Relaxed structures from a DFT study of the aqueous cleavage of the Si-O bond of SiF2-O in the ring SiF2O(SiH2O)4 (a cluster model of SiO2) by HF with H3O⁺; 3 further explicit waters, its parts already together

They can include metastable forms and fragments. Learned potentials proposed many of the starting structures.

The reactants' complex (3 F, 18 H, 9 O and 5 Si atoms, charge +1, singlet), relaxed in B3LYP-D4 in a continuum of water:
35
pbc="F F F"
F -1.138 -3.507 -1.2
Si -1.794 -2.167 -0.646
F -3.268 -2.608 -0.213
O -1.937 -1.093 -1.81
Si -1.607 0.19 -2.775
O -1.108 1.455 -1.837
Si -1.787 2.673 -0.944
O -2.081 2.129 0.57
Si -1.549 1.858 2.09
O -0.546 0.531 2.086
Si -0.741 -1.113 2.164
O -1.016 -1.667 0.65
F 2.342 -2.802 0.294
O 1.64 1.065 -1.283
O 2.017 1.135 1.266
O 3.458 -0.845 1.786
O 1.225 -1.626 -1.485
H -0.505 -0.152 -3.685
H -2.856 0.558 -3.465
H -0.803 3.77 -0.902
H -3.073 3.053 -1.555
H -2.714 1.566 2.942
H -0.736 2.994 2.555
H -1.907 -1.416 3.013
H 0.523 -1.682 2.65
H 1.892 1.154 0.251
H 0.745 1.374 -1.536
H 1.479 -0.671 -1.474
H 2.268 1.544 -1.847
H 2.625 0.303 1.502
H 1.119 0.963 1.649
H 3.41 -1.077 2.727
H 3.08 -1.615 1.301
H 1.871 -2.313 -0.475
H 1.471 -1.962 -2.362

The products' complex (3 F, 18 H, 9 O and 5 Si atoms, charge +1, singlet), relaxed in B3LYP-D4 in a continuum of water:
35
pbc="F F F"
F -1.164 -2.563 -0.752
Si 0.182 -2.286 -1.537
F 0.999 -3.643 -1.598
O 1.024 -1.082 -0.977
Si 2.061 0.016 -0.33
O 1.521 1.516 -0.72
Si 1.183 2.428 -2.057
O 0.084 1.65 -2.981
Si -1.468 1.156 -3.176
O -1.944 0.301 -1.862
Si -2.736 0.345 -0.425
O -1.673 0.341 0.829
F -0.238 -2.006 -3.044
O -0.572 -1.281 2.47
O 0.839 -3.069 1.293
O -0.121 2.289 1.61
O 0.889 0.558 3.611
H 2.049 -0.109 1.132
H 3.389 -0.213 -0.928
H 0.638 3.706 -1.565
H 2.411 2.592 -2.857
H -1.518 0.284 -4.36
H -2.335 2.345 -3.317
H -3.55 -0.874 -0.294
H -3.549 1.581 -0.383
H 0.29 1.818 2.368
H 1.779 -3.058 1.539
H 0.01 -1.991 2.012
H 0.033 -0.631 2.959
H 1.848 0.418 3.536
H 0.534 -3.968 1.499
H -1.13 1.158 1.076
H 0.564 2.287 0.917
H 0.723 0.716 4.555
H -1.052 -0.729 1.757

An intermediate (3 F, 18 H, 9 O and 5 Si atoms, charge +1, singlet), relaxed in B3LYP-D4 in a continuum of water:
35
pbc="F F F"
F 0.581 -2.632 -2.78
Si 0.347 -1.496 -1.63
F 0.999 -0.335 -2.687
O -1.105 -0.646 -1.55
Si -1.713 0.607 -2.453
O -1.026 2.025 -2.006
Si -0.762 3.093 -0.799
O 0.419 2.508 0.208
Si 2.075 2.54 0.286
O 2.683 1.284 -0.562
Si 2.972 -0.328 -0.607
O 1.552 -1.18 -0.498
F -0.294 -2.675 -0.613
O -0.642 0.711 2.059
O -1.397 -3.02 1.961
O 0.737 -1.492 2.002
O -2.302 -0.85 0.802
H -3.152 0.651 -2.127
H -1.468 0.395 -3.888
H -0.295 4.357 -1.396
H -1.977 3.242 0.022
H 2.431 2.41 1.71
H 2.556 3.789 -0.332
H 3.687 -0.645 -1.852
H 3.74 -0.707 0.595
H -0.008 -2.174 2.053
H -1.311 -3.766 1.342
H -0.878 1.145 2.895
H -0.272 1.406 1.468
H 1.078 -1.489 1.051
H -2.085 -1.738 1.235
H -1.793 -3.377 2.773
H 0.284 -0.59 2.124
H -1.762 -0.16 1.319
H -1.9 -0.862 -0.125

An intermediate (3 F, 18 H, 9 O and 5 Si atoms, charge +1, singlet), relaxed in B3LYP-D4 in a continuum of water:
35
pbc="F F F"
F 0.254 -3.736 -0.556
Si -0.758 -2.528 -0.029
F -2.082 -3.335 -0.489
O -0.18 -1.367 -1.016
Si 1.042 -0.909 -1.998
O 2.29 -0.347 -1.068
Si 3.177 -0.832 0.24
O 2.254 -0.704 1.581
Si 1.323 0.121 2.633
O -0.186 0.369 1.972
Si -1.683 -0.327 2.083
O -1.936 -1.251 0.708
F -0.2 -2.671 1.493
O -1.847 1.847 -1.835
O 2.088 2.517 -0.966
O -0.194 2.406 0.082
O -3.358 -0.293 -1.055
H 0.575 0.222 -2.818
H 1.519 -2.045 -2.809
H 3.557 -2.248 0.082
H 4.334 0.076 0.334
H 1.165 -0.681 3.859
H 1.897 1.457 2.87
H -1.754 -1.171 3.282
H -2.695 0.739 2.028
H 2.765 2.876 -0.369
H 2.337 1.582 -1.115
H -1.348 1.597 -2.632
H -2.355 2.637 -2.088
H -0.201 1.672 0.747
H -2.893 0.521 -1.375
H -0.849 2.173 -0.665
H 0.769 2.465 -0.331
H -2.597 -0.826 -0.043
H -4.229 -0.005 -0.738
